Crystal record: CuZrF6 (P2/c)

CuZrF6 was modelled from CuGeF6 (P-1; itself a constructed crystal) by replacing Ge by Zr, then rearranging the Cu and Zr atoms into a pattern of space group P2/c.

How was it computed?
The geometry is from PBEsol (GPAW, 600 eV cutoff) under symmetry constraints. Values from the machine-learned potential SevenNet-l3i5 follow a separate relaxation.

Computing times, on virtual CPUs of a shared Intel Xeon server
Method | k-points | One run
PBEsol (GPAW) | 6×6×4 | 8.3 min on 8 CPUs
TASK (VASP) | 6×6×4 | not given
HSE06 (VASP) | 3×3×2 | not given
SevenNet-l3i5 | n/a | 1.9 s on 1 CPU
PBEsol+DMFT (w2dynamics) | 6×6×4 | not given
One run is the wall time to compute the 16-atom cell from scratch, at fixed geometry with those k-points, plus any analysis of its bands, orbitals and charges, which differs between methods. DMFT's k-points and times are for primitive cells, which can have fewer atoms, and one run covers its bands and all the iterations of its loop.

A machine-learned potential finds that this structure, once disturbed, distorts and gains at least 6 meV per atom. PBEsol often misses the gap of magnetic compounds like this one. Bulk CuZrF6 (P2/c order) was computed with parallel spins. At its relaxed geometry under PBEsol, one antiparallel start ends within 15 meV per magnetic atom, so the true order is left open.

What does the calculation predict?
Formation energy (eV/atom): PBEsol gives −2.815, SevenNet-l3i5 gives −2.840
Spin moment per atom (μB): PBEsol gives 0.12
Volume per atom (Å³): PBEsol gives 14.39, SevenNet-l3i5 gives 15.35

It has no band gap in PBEsol, and the states at the Fermi level are mainly Cu d. TASK in the program VASP disagrees on the band gap, giving 0.37 eV. Dynamical mean-field theory (PBEsol+DMFT in w2dynamics; U = 9.4 eV and J = 0.98 eV on Cu d; a static U of 12 eV on F p) describes the paramagnet at 600 K. Such results depend on U and J, and a gap is typically 0.6 eV off. The paramagnet is an insulator, whose states are 66% Cu d just below the gap and 1% just above. It has a gap of about 5.0 eV and unscreened d moments of up to 1.0 μB.

What is known of its stability?
At 0 K, SevenNet-l3i5 finds it unstable, with imaginary vibration in a supercell of 64 atoms (down to 109i cm⁻¹). In PBEsol another ordering, of space group P-1, lies 43 meV/atom lower.

Where are the atoms?
The crystal is monoclinic (P2/c). Its primitive cell in extended XYZ format, in Å:
16
Lattice="2.6951 4.6156 0.0554 -2.7143 1.5288 4.6806 5.2255 -3.1075 4.6935" pbc="T T T"
F 1.517 -0.352 1.154
F 4.226 1.348 5.871
F 0.925 1.722 3.51
F 6.348 1.893 3.547
F 3.137 0.033 3.532
F 0.548 4.561 3.53
F 4.603 -1.491 5.852
F 2.014 3.037 5.849
F 1.568 0.281 5.844
F 1.558 3.358 1.207
F 3.592 -0.288 8.175
F 3.582 2.789 3.538
Cu 5.198 -3.091 4.67
Cu 2.585 -1.537 2.323
Zr 2.575 1.535 4.691
Zr 5.188 -0.019 7.038